Relaxed structures from a DFT study of an adlayer of CHC on Si-terminated MnP-type RhSi(011) (axes b < a < c)

They can include metastable forms and reference structures, such as a clean host or a free molecule. Learned potentials proposed many of the starting structures, and made any amorphous part.

A slab (C20H10Rh48Si48), relaxed in rev-vdW-DF2 with the first 48 atoms held:
126
Lattice="13.2151 0 0 -5.5688 11.9845 0 0 0 25" pbc="T T F"
Si 12.645 1.027 6
Si 5.431 1.414 6
Si 7.949 4.023 6
Si 0.735 4.41 6
Si 3.253 7.019 6
Si 9.255 7.406 6
Si -1.443 10.016 6
Si 4.559 10.403 6
Rh 10.353 0.718 6.726
Rh 1.421 2.201 6.726
Rh 5.657 3.714 6.726
Rh 9.94 5.197 6.726
Rh 0.961 6.71 6.726
Rh 5.244 8.194 6.726
Rh -3.735 9.707 6.726
Rh 0.548 11.19 6.726
Rh 3.475 0.243 6.992
Rh 7.711 1.756 6.992
Rh -1.221 3.239 6.992
Rh 3.015 4.752 6.992
Rh 7.298 6.235 6.992
Rh -1.681 7.748 6.992
Rh 2.602 9.231 6.992
Rh 6.838 10.744 6.992
Si 3.701 2.543 7.718
Si 9.702 2.93 7.718
Si -0.995 5.539 7.718
Si 5.006 5.926 7.718
Si 7.524 8.535 7.718
Si 0.31 8.922 7.718
Si 2.828 11.531 7.718
Si -4.386 11.918 7.718
Si 0.161 2.173 8.795
Si 6.162 2.559 8.795
Si 8.68 5.169 8.795
Si 1.466 5.556 8.795
Si 3.984 8.165 8.795
Si -3.23 8.552 8.795
Si -0.712 11.161 8.795
Si 5.289 11.548 8.795
Rh 6.848 0.35 9.521
Rh 11.084 1.863 9.521
Rh 2.152 3.346 9.521
Rh 6.388 4.859 9.521
Rh -2.544 6.343 9.521
Rh 1.692 7.856 9.521
Rh 5.975 9.339 9.521
Rh -3.004 10.852 9.521
Rh 8.434 2.929 9.709
Rh 3.754 5.946 9.732
Rh -0.948 8.92 9.749
Rh 7.564 11.925 9.728
Rh 4.238 1.396 9.753
Rh -0.447 4.397 9.773
Rh 8.059 7.385 9.768
Rh 3.357 10.385 9.818
Si 4.432 3.721 10.434
Si 8.234 9.722 10.441
Si 9.108 0.733 10.453
Si 1.963 1.078 10.493
Si 10.468 4.052 10.494
Si -0.273 6.703 10.452
Si 5.799 7.066 10.511
Si 1.054 10.072 10.533
Si 11.612 0.737 11.635
Si 2.193 6.725 11.578
Si 4.774 9.322 11.641
Si -2.501 9.698 11.585
Si 5.599 0.326 11.698
Si 0.937 3.298 11.739
Si 6.898 3.708 11.672
Si 9.379 6.313 11.677
Rh 2.977 4.506 12.116
Rh 3.253 0.015 12.218
Rh 7.671 1.498 12.168
Rh 6.803 10.482 12.165
Rh 11.781 3.069 12.252
Rh 7.023 6.06 12.303
Rh -1.778 7.468 12.254
Rh 0.657 1.055 12.429
Rh 4.899 2.509 12.419
Rh 9.154 4.061 12.424
Rh 4.405 7.063 12.412
Rh 8.75 8.505 12.397
Rh 2.457 9.009 12.448
Rh 0.236 5.462 12.477
Rh -0.223 10.024 12.509
Rh 4.067 11.461 12.481
Si 9.881 1.919 13.239
Si 5.177 4.88 13.235
Si -4.185 10.883 13.234
Si -2.071 5.212 13.301
Si 0.568 7.84 13.341
Si 1.752 11.3 13.312
C 3.371 3.237 13.742
Si 2.49 1.614 13.839
C 7.267 9.204 13.787
C -1.481 8.539 13.907
Si 6.325 7.623 14.1
C 4.539 8.072 14.245
C 10.122 0.066 14.27
C 0.703 5.942 14.303
C 3.423 8.744 14.328
C 4.576 3.597 14.412
C 8.488 9.572 14.409
C -1.225 9.505 14.67
C 10.323 1.111 14.985
C 0.932 6.973 15.039
C -2.364 5.347 15.098
C 1.489 11.496 15.116
H 2.937 9.193 15.199
H 4.963 3.128 15.325
H 8.923 9.091 15.294
H -1.164 10.159 15.525
C 2.463 1.023 15.576
C 6.809 6.787 15.656
H 10.64 1.553 15.92
H 1.198 7.327 16.027
C 10.628 5.407 16.295
C 1.282 11.622 16.312
C 2.409 0.613 16.724
C 7.138 6.197 16.669
H 10.444 5.475 17.348
H 1.113 11.76 17.361
H 7.42 5.67 17.557
H 2.349 0.257 17.732

A slab (C20H10Rh48Si48), relaxed in rev-vdW-DF2 with the first 48 atoms held:
126
Lattice="13.2151 0 0 -5.5688 11.9845 0 0 0 25" pbc="T T F"
Si 12.645 1.027 6
Si 5.431 1.414 6
Si 7.949 4.023 6
Si 0.735 4.41 6
Si 3.253 7.019 6
Si 9.255 7.406 6
Si -1.443 10.016 6
Si 4.559 10.403 6
Rh 10.353 0.718 6.726
Rh 1.421 2.201 6.726
Rh 5.657 3.714 6.726
Rh 9.94 5.197 6.726
Rh 0.961 6.71 6.726
Rh 5.244 8.194 6.726
Rh -3.735 9.707 6.726
Rh 0.548 11.19 6.726
Rh 3.475 0.243 6.992
Rh 7.711 1.756 6.992
Rh -1.221 3.239 6.992
Rh 3.015 4.752 6.992
Rh 7.298 6.235 6.992
Rh -1.681 7.748 6.992
Rh 2.602 9.231 6.992
Rh 6.838 10.744 6.992
Si 3.701 2.543 7.718
Si 9.702 2.93 7.718
Si -0.995 5.539 7.718
Si 5.006 5.926 7.718
Si 7.524 8.535 7.718
Si 0.31 8.922 7.718
Si 2.828 11.531 7.718
Si -4.386 11.918 7.718
Si 0.161 2.173 8.795
Si 6.162 2.559 8.795
Si 8.68 5.169 8.795
Si 1.466 5.556 8.795
Si 3.984 8.165 8.795
Si -3.23 8.552 8.795
Si -0.712 11.161 8.795
Si 5.289 11.548 8.795
Rh 6.848 0.35 9.521
Rh 11.084 1.863 9.521
Rh 2.152 3.346 9.521
Rh 6.388 4.859 9.521
Rh -2.544 6.343 9.521
Rh 1.692 7.856 9.521
Rh 5.975 9.339 9.521
Rh -3.004 10.852 9.521
Rh 3.755 5.948 9.732
Rh 7.565 11.921 9.725
Rh 4.239 1.392 9.761
Rh 8.452 2.958 9.773
Rh -0.44 4.41 9.771
Rh 8.044 7.384 9.761
Rh -0.954 8.904 9.757
Rh 3.355 10.381 9.818
Si 4.427 3.723 10.426
Si 8.247 9.717 10.443
Si 9.098 0.729 10.463
Si 1.965 1.077 10.498
Si 10.474 4.072 10.48
Si -0.261 6.701 10.491
Si 5.792 7.069 10.514
Si 1.052 10.062 10.521
Si 11.604 0.71 11.616
Si 9.321 6.298 11.6
Si 2.182 6.744 11.589
Si 4.772 9.318 11.633
Si -2.485 9.703 11.6
Si 5.579 0.293 11.703
Si 0.935 3.315 11.732
Si 6.878 3.69 11.681
Rh 2.973 4.511 12.116
Rh 6.8 10.473 12.148
Rh 3.235 0.018 12.241
Rh 7.644 1.464 12.189
Rh 11.781 3.058 12.184
Rh -1.871 7.417 12.213
Rh 6.997 6.046 12.316
Rh 0.639 1.066 12.417
Rh 4.891 2.499 12.402
Rh 4.394 7.064 12.41
Rh 8.743 8.504 12.416
Rh 9.099 4.018 12.521
Rh 2.46 9.017 12.47
Rh -0.194 10.002 12.522
Rh 4.067 11.457 12.485
Rh 0.278 5.506 12.562
Si 9.906 1.875 13.228
Si 5.139 4.874 13.234
Si -1.986 5.182 13.166
Si -4.195 10.89 13.231
Si 1.758 11.296 13.32
Si 0.684 7.873 13.537
C 3.372 3.223 13.735
Si 2.457 1.619 13.845
C 7.247 9.21 13.779
C -1.033 8.72 13.966
Si 6.313 7.627 14.107
C -2.064 7.98 14.242
C 4.526 8.069 14.241
C 10.12 0.031 14.286
C 3.434 8.774 14.349
C 4.577 3.574 14.41
C 0.815 5.898 14.392
C 8.439 9.617 14.429
C 9.962 4.928 14.471
C 8.8 4.54 14.751
C 10.342 1.098 14.97
H -2.689 7.617 15.051
C 1.458 11.467 15.118
C 1.09 6.902 15.157
H 2.988 9.26 15.222
H 4.957 3.099 15.322
H 7.939 4.399 15.384
H 8.827 9.194 15.364
C 2.349 1.086 15.593
C 6.774 6.942 15.751
H 10.666 1.526 15.91
H 1.407 7.194 16.151
C 1.205 11.582 16.305
C 2.245 0.718 16.751
C 7.08 6.558 16.867
H 0.972 11.69 17.345
H 2.151 0.39 17.767
H 7.345 6.22 17.848

A slab (C20H10Rh48Si48), relaxed in rev-vdW-DF2 with the first 48 atoms held:
126
Lattice="13.2151 0 0 -5.5688 11.9845 0 0 0 25" pbc="T T F"
Si 12.645 1.027 6
Si 5.431 1.414 6
Si 7.949 4.023 6
Si 0.735 4.41 6
Si 3.253 7.019 6
Si 9.255 7.406 6
Si -1.443 10.016 6
Si 4.559 10.403 6
Rh 10.353 0.718 6.726
Rh 1.421 2.201 6.726
Rh 5.657 3.714 6.726
Rh 9.94 5.197 6.726
Rh 0.961 6.71 6.726
Rh 5.244 8.194 6.726
Rh -3.735 9.707 6.726
Rh 0.548 11.19 6.726
Rh 3.475 0.243 6.992
Rh 7.711 1.756 6.992
Rh -1.221 3.239 6.992
Rh 3.015 4.752 6.992
Rh 7.298 6.235 6.992
Rh -1.681 7.748 6.992
Rh 2.602 9.231 6.992
Rh 6.838 10.744 6.992
Si 3.701 2.543 7.718
Si 9.702 2.93 7.718
Si -0.995 5.539 7.718
Si 5.006 5.926 7.718
Si 7.524 8.535 7.718
Si 0.31 8.922 7.718
Si 2.828 11.531 7.718
Si -4.386 11.918 7.718
Si 0.161 2.173 8.795
Si 6.162 2.559 8.795
Si 8.68 5.169 8.795
Si 1.466 5.556 8.795
Si 3.984 8.165 8.795
Si -3.23 8.552 8.795
Si -0.712 11.161 8.795
Si 5.289 11.548 8.795
Rh 6.848 0.35 9.521
Rh 11.084 1.863 9.521
Rh 2.152 3.346 9.521
Rh 6.388 4.859 9.521
Rh -2.544 6.343 9.521
Rh 1.692 7.856 9.521
Rh 5.975 9.339 9.521
Rh -3.004 10.852 9.521
Rh 3.756 5.947 9.733
Rh 7.564 11.921 9.726
Rh 4.237 1.394 9.754
Rh 8.454 2.961 9.775
Rh -0.444 4.402 9.765
Rh 8.048 7.382 9.76
Rh -0.95 8.913 9.757
Rh 3.354 10.383 9.815
Si 4.43 3.72 10.428
Si 8.238 9.716 10.438
Si 9.097 0.731 10.468
Si 1.962 1.079 10.492
Si 10.474 4.073 10.489
Si -0.265 6.695 10.468
Si 5.795 7.065 10.519
Si 1.051 10.066 10.533
Si 11.605 0.711 11.623
Si 9.354 6.308 11.615
Si 2.188 6.726 11.58
Si 4.767 9.319 11.635
Si -2.511 9.685 11.583
Si 5.587 0.317 11.699
Si 0.937 3.295 11.732
Si 6.881 3.692 11.686
Rh 2.972 4.503 12.112
Rh 3.241 0.005 12.217
Rh 7.648 1.47 12.2
Rh 11.778 3.058 12.196
Rh 6.801 10.468 12.154
Rh 7.002 6.045 12.318
Rh -1.787 7.452 12.274
Rh 0.646 1.052 12.423
Rh 4.888 2.499 12.411
Rh 4.394 7.064 12.412
Rh 8.742 8.488 12.397
Rh 2.451 9.012 12.446
Rh 9.105 4.028 12.526
Rh 0.262 5.473 12.528
Rh -0.24 10.006 12.508
Rh 4.062 11.454 12.486
Si 9.904 1.879 13.232
Si 5.139 4.877 13.232
Si -2.002 5.208 13.191
Si -4.199 10.877 13.229
Si 1.739 11.285 13.314
Si 0.574 7.849 13.358
C 3.364 3.227 13.739
Si 2.478 1.606 13.834
C 7.254 9.198 13.782
C -1.518 8.546 13.918
Si 6.302 7.626 14.112
C 4.515 8.076 14.242
C 10.11 0.032 14.288
C 3.402 8.748 14.334
C 4.569 3.583 14.413
C 0.707 5.949 14.368
C 8.474 9.566 14.405
C 9.953 4.935 14.494
C -1.264 9.52 14.671
C 8.789 4.543 14.762
C 10.334 1.097 14.974
C 0.909 7.015 15.069
C 1.469 11.485 15.118
H 2.919 9.203 15.203
H 4.95 3.111 15.327
H 8.905 9.09 15.294
H 7.922 4.402 15.384
H -1.208 10.191 15.513
C 2.452 1.018 15.572
C 6.733 6.923 15.755
H 10.654 1.524 15.915
H 1.172 7.384 16.053
C 1.259 11.621 16.313
C 2.401 0.611 16.721
C 7.013 6.524 16.871
H 1.087 11.762 17.361
H 2.342 0.259 17.732
H 7.261 6.176 17.854

A slab (C24H12Rh48Si48), relaxed in rev-vdW-DF2 with the first 48 atoms held:
132
Lattice="13.2151 0 0 -5.5688 11.9845 0 0 0 25" pbc="T T F"
Si 12.645 1.027 6
Si 5.431 1.414 6
Si 7.949 4.023 6
Si 0.735 4.41 6
Si 3.253 7.019 6
Si 9.255 7.406 6
Si -1.443 10.016 6
Si 4.559 10.403 6
Rh 10.353 0.718 6.726
Rh 1.421 2.201 6.726
Rh 5.657 3.714 6.726
Rh 9.94 5.197 6.726
Rh 0.961 6.71 6.726
Rh 5.244 8.194 6.726
Rh -3.735 9.707 6.726
Rh 0.548 11.19 6.726
Rh 3.475 0.243 6.992
Rh 7.711 1.756 6.992
Rh -1.221 3.239 6.992
Rh 3.015 4.752 6.992
Rh 7.298 6.235 6.992
Rh -1.681 7.748 6.992
Rh 2.602 9.231 6.992
Rh 6.838 10.744 6.992
Si 3.701 2.543 7.718
Si 9.702 2.93 7.718
Si -0.995 5.539 7.718
Si 5.006 5.926 7.718
Si 7.524 8.535 7.718
Si 0.31 8.922 7.718
Si 2.828 11.531 7.718
Si -4.386 11.918 7.718
Si 0.161 2.173 8.795
Si 6.162 2.559 8.795
Si 8.68 5.169 8.795
Si 1.466 5.556 8.795
Si 3.984 8.165 8.795
Si -3.23 8.552 8.795
Si -0.712 11.161 8.795
Si 5.289 11.548 8.795
Rh 6.848 0.35 9.521
Rh 11.084 1.863 9.521
Rh 2.152 3.346 9.521
Rh 6.388 4.859 9.521
Rh -2.544 6.343 9.521
Rh 1.692 7.856 9.521
Rh 5.975 9.339 9.521
Rh -3.004 10.852 9.521
Rh 8.054 7.411 9.744
Rh 4.221 1.387 9.758
Rh 8.434 2.936 9.763
Rh -0.467 4.406 9.79
Rh 3.752 5.918 9.832
Rh -0.953 8.929 9.784
Rh 3.371 10.377 9.776
Rh 7.593 11.952 9.783
Si -0.268 6.719 10.425
Si 9.099 0.75 10.483
Si 1.963 1.081 10.497
Si 4.421 3.697 10.533
Si 10.45 4.032 10.516
Si 5.78 7.057 10.515
Si 8.234 9.717 10.46
Si 1.076 10.089 10.459
Si 9.376 6.301 11.527
Si 5.711 0.462 11.619
Si 11.577 0.692 11.648
Si 0.952 3.342 11.633
Si 2.235 6.736 11.596
Si -2.508 9.768 11.605
Si 6.97 3.757 11.707
Si 4.817 9.338 11.666
Rh 7.092 6.125 12.231
Rh -1.718 7.547 12.21
Rh 6.869 10.465 12.213
Rh 3.368 0.046 12.336
Rh 7.753 1.47 12.317
Rh -1.372 3.01 12.286
Rh 2.417 9.045 12.323
Rh 4.081 11.458 12.348
Rh -0.26 10.09 12.391
Rh 0.651 1.076 12.532
Rh 4.995 2.579 12.466
Rh 9.223 4.127 12.532
Rh 2.943 4.536 12.456
Rh 0.257 5.53 12.481
Rh 4.463 7.101 12.542
Rh 8.839 8.468 12.549
Si -2.01 5.312 13.131
Si 2.735 2.202 13.323
Si 5.273 4.906 13.309
Si 0.459 7.917 13.258
Si -4.255 10.878 13.337
Si 6.562 8.274 13.35
Si 1.843 11.243 13.463
C 9.115 0.903 13.862
C -3.344 7.603 13.876
Si 10.183 2.377 13.993
C 3.148 8.262 13.971
C 1.299 5.083 14.067
C 0.125 11.27 14.11
C -1.15 11.556 14.171
C 11.958 2.17 14.321
C -2.355 6.818 14.311
C -0.132 1.544 14.46
C 2.393 4.807 14.63
C 3.243 11.739 14.575
C 3.735 7.528 14.791
C 9.281 3.671 14.916
C 8.583 4.683 15.042
H -1.806 11.611 15.044
C 5.486 4.662 15.116
C 0.412 7.987 15.095
C -4.037 10.694 15.145
C 2.85 2.09 15.154
H -1.722 7.013 15.185
C 6.537 8.347 15.179
H 0.43 1.19 15.327
H 7.999 5.534 15.343
H 3.049 4.663 15.471
H 3.76 11.351 15.458
H 4.106 7.061 15.684
C 2.999 1.904 16.35
C 5.586 4.487 16.32
C 0.314 8.107 16.304
C 6.618 8.373 16.395
C -3.929 10.619 16.357
H 3.136 1.752 17.401
H 5.708 4.309 17.369
H 0.258 8.212 17.369
H -3.841 10.528 17.421
H 6.686 8.413 17.464

A slab (C24H12Rh48Si48), relaxed in rev-vdW-DF2 with the first 48 atoms held:
132
Lattice="13.2151 0 0 -5.5688 11.9845 0 0 0 25" pbc="T T F"
Si 12.645 1.027 6
Si 5.431 1.414 6
Si 7.949 4.023 6
Si 0.735 4.41 6
Si 3.253 7.019 6
Si 9.255 7.406 6
Si -1.443 10.016 6
Si 4.559 10.403 6
Rh 10.353 0.718 6.726
Rh 1.421 2.201 6.726
Rh 5.657 3.714 6.726
Rh 9.94 5.197 6.726
Rh 0.961 6.71 6.726
Rh 5.244 8.194 6.726
Rh -3.735 9.707 6.726
Rh 0.548 11.19 6.726
Rh 3.475 0.243 6.992
Rh 7.711 1.756 6.992
Rh -1.221 3.239 6.992
Rh 3.015 4.752 6.992
Rh 7.298 6.235 6.992
Rh -1.681 7.748 6.992
Rh 2.602 9.231 6.992
Rh 6.838 10.744 6.992
Si 3.701 2.543 7.718
Si 9.702 2.93 7.718
Si -0.995 5.539 7.718
Si 5.006 5.926 7.718
Si 7.524 8.535 7.718
Si 0.31 8.922 7.718
Si 2.828 11.531 7.718
Si -4.386 11.918 7.718
Si 0.161 2.173 8.795
Si 6.162 2.559 8.795
Si 8.68 5.169 8.795
Si 1.466 5.556 8.795
Si 3.984 8.165 8.795
Si -3.23 8.552 8.795
Si -0.712 11.161 8.795
Si 5.289 11.548 8.795
Rh 6.848 0.35 9.521
Rh 11.084 1.863 9.521
Rh 2.152 3.346 9.521
Rh 6.388 4.859 9.521
Rh -2.544 6.343 9.521
Rh 1.692 7.856 9.521
Rh 5.975 9.339 9.521
Rh -3.004 10.852 9.521
Rh 4.242 1.408 9.736
Rh -0.465 4.385 9.698
Rh 3.752 5.923 9.723
Rh -0.962 8.902 9.747
Rh 3.347 10.372 9.744
Rh 7.565 11.922 9.716
Rh 8.445 2.933 9.804
Rh 8.04 7.398 9.811
Si -0.259 6.69 10.447
Si 1.047 10.074 10.45
Si 9.129 0.707 10.469
Si 1.959 1.069 10.492
Si 4.417 3.703 10.51
Si 10.469 4.074 10.483
Si 5.726 7.085 10.52
Si 8.245 9.723 10.501
Si 5.622 0.404 11.638
Si 6.91 3.803 11.616
Si 9.441 6.378 11.592
Si 2.269 6.749 11.622
Si 11.65 0.813 11.71
Si 0.972 3.425 11.7
Si 4.839 9.428 11.669
Si -2.44 9.861 11.671
Rh -1.375 3.176 12.165
Rh 3.027 4.574 12.209
Rh -1.767 7.572 12.248
Rh 2.497 9.08 12.229
Rh 6.867 10.585 12.22
Rh 3.316 0.188 12.26
Rh 7.623 1.581 12.339
Rh 0.69 1.155 12.417
Rh 0.304 5.631 12.417
Rh 7.152 6.079 12.382
Rh -0.151 10.114 12.418
Rh 4.106 11.595 12.412
Rh 9.2 4.138 12.542
Rh 8.832 8.566 12.519
Rh 5.004 2.619 12.58
Rh 4.527 7.143 12.563
Si 9.957 1.938 13.275
Si 2.689 2.353 13.305
Si -1.924 5.237 13.313
Si 0.484 7.906 13.283
Si 6.565 8.378 13.338
Si -4.182 10.978 13.3
Si 1.841 11.241 13.295
Si 5.122 4.95 13.42
C -2.795 7.768 13.919
C 3.08 8.244 13.916
C 6.543 1.749 13.982
C 7.84 5.202 14.006
C 9.508 7.941 14.749
C 5.587 1.826 14.781
C 8.415 4.412 14.783
C 3.561 7.507 14.793
C 10.333 1.636 15.031
C 2.264 2.63 15.057
C -1.739 5.161 15.123
C 0.336 8.024 15.092
C 6.384 8.643 15.137
C -3.933 11.008 15.105
C 1.984 11.173 15.109
C 5.179 4.878 15.251
H 8.752 3.865 15.645
H 8.899 8.019 15.631
H 4.957 1.826 15.652
H 3.852 6.99 15.687
C 10.647 1.377 16.18
C 1.908 2.867 16.199
C -1.502 4.987 16.305
C 0.094 8.155 16.279
C 6.3 8.886 16.329
C -3.739 11.136 16.303
C 2.181 11.062 16.305
C 5.142 4.842 16.468
H 10.935 1.133 17.183
H 1.582 3.084 17.196
H -1.296 4.848 17.347
H -0.123 8.273 17.32
H 6.212 9.109 17.372
H 2.352 10.962 17.358
H -3.556 11.252 17.351
H 5.131 4.796 17.538

A slab (C24H12Rh48Si48), relaxed in rev-vdW-DF2 with the first 48 atoms held:
132
Lattice="13.2151 0 0 -5.5688 11.9845 0 0 0 25" pbc="T T F"
Si 12.645 1.027 6
Si 5.431 1.414 6
Si 7.949 4.023 6
Si 0.735 4.41 6
Si 3.253 7.019 6
Si 9.255 7.406 6
Si -1.443 10.016 6
Si 4.559 10.403 6
Rh 10.353 0.718 6.726
Rh 1.421 2.201 6.726
Rh 5.657 3.714 6.726
Rh 9.94 5.197 6.726
Rh 0.961 6.71 6.726
Rh 5.244 8.194 6.726
Rh -3.735 9.707 6.726
Rh 0.548 11.19 6.726
Rh 3.475 0.243 6.992
Rh 7.711 1.756 6.992
Rh -1.221 3.239 6.992
Rh 3.015 4.752 6.992
Rh 7.298 6.235 6.992
Rh -1.681 7.748 6.992
Rh 2.602 9.231 6.992
Rh 6.838 10.744 6.992
Si 3.701 2.543 7.718
Si 9.702 2.93 7.718
Si -0.995 5.539 7.718
Si 5.006 5.926 7.718
Si 7.524 8.535 7.718
Si 0.31 8.922 7.718
Si 2.828 11.531 7.718
Si -4.386 11.918 7.718
Si 0.161 2.173 8.795
Si 6.162 2.559 8.795
Si 8.68 5.169 8.795
Si 1.466 5.556 8.795
Si 3.984 8.165 8.795
Si -3.23 8.552 8.795
Si -0.712 11.161 8.795
Si 5.289 11.548 8.795
Rh 6.848 0.35 9.521
Rh 11.084 1.863 9.521
Rh 2.152 3.346 9.521
Rh 6.388 4.859 9.521
Rh -2.544 6.343 9.521
Rh 1.692 7.856 9.521
Rh 5.975 9.339 9.521
Rh -3.004 10.852 9.521
Rh 4.242 1.414 9.819
Rh 8.435 2.922 9.753
Rh -0.469 4.401 9.789
Rh 3.751 5.921 9.811
Rh 8.051 7.407 9.751
Rh -0.957 8.922 9.778
Rh 3.37 10.377 9.778
Rh 7.593 11.951 9.781
Si -0.266 6.713 10.426
Si 9.103 0.743 10.49
Si 1.968 1.07 10.507
Si 4.438 3.718 10.537
Si 10.448 4.027 10.513
Si 5.769 7.061 10.527
Si 8.231 9.716 10.461
Si 1.073 10.084 10.456
Si 9.371 6.287 11.524
Si 5.692 0.427 11.639
Si 0.942 3.317 11.635
Si 6.965 3.742 11.631
Si 2.24 6.736 11.59
Si -2.514 9.762 11.602
Si 11.57 0.683 11.651
Si 4.816 9.347 11.665
Rh -1.725 7.528 12.205
Rh 6.869 10.46 12.222
Rh 7.731 1.449 12.309
Rh -1.382 3.004 12.287
Rh 7.087 6.121 12.251
Rh 2.415 9.032 12.325
Rh 3.358 0.003 12.39
Rh 2.944 4.538 12.393
Rh -0.264 10.058 12.385
Rh 4.072 11.457 12.361
Rh 0.642 1.057 12.529
Rh 4.986 2.535 12.531
Rh 9.201 4.107 12.516
Rh 0.26 5.515 12.48
Rh 8.834 8.453 12.541
Rh 4.478 7.135 12.583
Si -2.018 5.291 13.128
Si 5.254 4.953 13.194
Si 0.457 7.89 13.26
Si 2.723 2.166 13.351
Si 6.569 8.294 13.366
Si -4.257 10.859 13.352
Si 1.823 11.207 13.476
C 9.092 0.903 13.864
C -3.356 7.582 13.87
Si 10.153 2.383 13.993
C 3.141 8.289 13.994
C 1.344 5.089 14.051
C 0.115 11.162 14.159
C -1.154 11.476 14.218
C 11.922 2.158 14.32
C -2.372 6.794 14.308
C -0.195 1.484 14.449
C 5.518 3.681 14.493
C 2.459 4.826 14.582
C 3.209 11.748 14.589
C 5.719 2.487 14.804
C 9.24 3.679 14.912
C 3.696 7.605 14.872
C 8.482 4.634 15.103
C 0.399 7.947 15.097
H -1.812 11.562 15.088
C 2.689 2.095 15.19
H -1.739 6.99 15.182
C 6.579 8.265 15.201
C -4.07 10.659 15.162
H 0.334 1.082 15.315
H 5.971 1.621 15.39
H 3.107 4.664 15.426
H 7.867 5.457 15.423
H 3.722 11.377 15.483
H 4.042 7.196 15.8
C 0.287 8.044 16.307
C 2.702 1.921 16.396
C 6.676 8.205 16.416
C -3.976 10.569 16.374
H 0.216 8.129 17.373
H -3.902 10.465 17.438
H 2.705 1.787 17.459
H 6.763 8.179 17.483

A slab (C24H12Rh48Si48), relaxed in rev-vdW-DF2 with the first 48 atoms held:
132
Lattice="13.2151 0 0 -5.5688 11.9845 0 0 0 25" pbc="T T F"
Si 12.645 1.027 6
Si 5.431 1.414 6
Si 7.949 4.023 6
Si 0.735 4.41 6
Si 3.253 7.019 6
Si 9.255 7.406 6
Si -1.443 10.016 6
Si 4.559 10.403 6
Rh 10.353 0.718 6.726
Rh 1.421 2.201 6.726
Rh 5.657 3.714 6.726
Rh 9.94 5.197 6.726
Rh 0.961 6.71 6.726
Rh 5.244 8.194 6.726
Rh -3.735 9.707 6.726
Rh 0.548 11.19 6.726
Rh 3.475 0.243 6.992
Rh 7.711 1.756 6.992
Rh -1.221 3.239 6.992
Rh 3.015 4.752 6.992
Rh 7.298 6.235 6.992
Rh -1.681 7.748 6.992
Rh 2.602 9.231 6.992
Rh 6.838 10.744 6.992
Si 3.701 2.543 7.718
Si 9.702 2.93 7.718
Si -0.995 5.539 7.718
Si 5.006 5.926 7.718
Si 7.524 8.535 7.718
Si 0.31 8.922 7.718
Si 2.828 11.531 7.718
Si -4.386 11.918 7.718
Si 0.161 2.173 8.795
Si 6.162 2.559 8.795
Si 8.68 5.169 8.795
Si 1.466 5.556 8.795
Si 3.984 8.165 8.795
Si -3.23 8.552 8.795
Si -0.712 11.161 8.795
Si 5.289 11.548 8.795
Rh 6.848 0.35 9.521
Rh 11.084 1.863 9.521
Rh 2.152 3.346 9.521
Rh 6.388 4.859 9.521
Rh -2.544 6.343 9.521
Rh 1.692 7.856 9.521
Rh 5.975 9.339 9.521
Rh -3.004 10.852 9.521
Rh 8.064 7.414 9.734
Rh 4.217 1.387 9.759
Rh 8.434 2.939 9.758
Rh -0.463 4.413 9.79
Rh 3.752 5.928 9.835
Rh -0.945 8.941 9.796
Rh 3.372 10.375 9.801
Rh 7.59 11.95 9.782
Si -0.271 6.73 10.429
Si 9.097 0.757 10.485
Si 1.957 1.085 10.497
Si 4.406 3.703 10.532
Si 10.452 4.034 10.51
Si 5.8 7.069 10.451
Si 8.231 9.722 10.464
Si 1.1 10.061 10.532
Si 9.37 6.307 11.524
Si 5.694 0.46 11.613
Si 0.96 3.35 11.643
Si 2.213 6.783 11.626
Si -2.517 9.778 11.611
Si 11.57 0.697 11.653
Si 6.957 3.758 11.701
Si 4.787 9.35 11.672
Rh 7.075 6.124 12.188
Rh -1.734 7.555 12.211
Rh 6.847 10.459 12.213
Rh 3.352 0.057 12.35
Rh 7.733 1.491 12.298
Rh -1.372 3.023 12.282
Rh -0.282 10.105 12.426
Rh 4.067 11.483 12.361
Rh 0.636 1.072 12.527
Rh 4.98 2.581 12.461
Rh 9.213 4.132 12.511
Rh 2.937 4.567 12.472
Rh 0.245 5.529 12.47
Rh 4.441 7.062 12.48
Rh 8.817 8.472 12.544
Rh 2.401 9.1 12.461
Si -2.022 5.312 13.122
Si 2.715 2.23 13.317
Si 5.272 4.899 13.306
Si 0.424 7.92 13.276
Si 6.533 8.257 13.335
Si -4.271 10.879 13.337
Si 1.81 11.303 13.483
C 9.106 0.966 13.836
C -3.373 7.595 13.869
Si 10.194 2.419 13.989
C 1.315 5.168 14.064
C 3.658 7.898 14.053
C 0.09 11.304 14.135
C -1.181 11.617 14.194
C 11.962 2.179 14.32
C -2.394 6.802 14.306
C -0.141 1.531 14.457
C 2.414 4.972 14.645
C 2.982 8.779 14.646
C 3.212 11.832 14.583
C 9.297 3.708 14.922
C 5.493 4.66 15.107
C 8.581 4.701 15.079
C 0.313 7.915 15.117
C -4.068 10.686 15.146
H -1.829 11.709 15.07
C 2.784 2.168 15.15
H -1.772 6.989 15.189
C 6.438 8.281 15.161
H 0.41 1.157 15.322
H 7.982 5.544 15.374
H 3.095 4.911 15.477
H 2.602 9.268 15.527
H 3.733 11.479 15.48
C 5.598 4.464 16.306
C 0.152 7.962 16.326
C 2.901 2.015 16.354
C 6.446 8.257 16.379
C -3.98 10.6 16.359
H 3.005 1.899 17.414
H 5.716 4.283 17.356
H 0.035 7.994 17.39
H -3.913 10.496 17.423
H 6.438 8.243 17.45
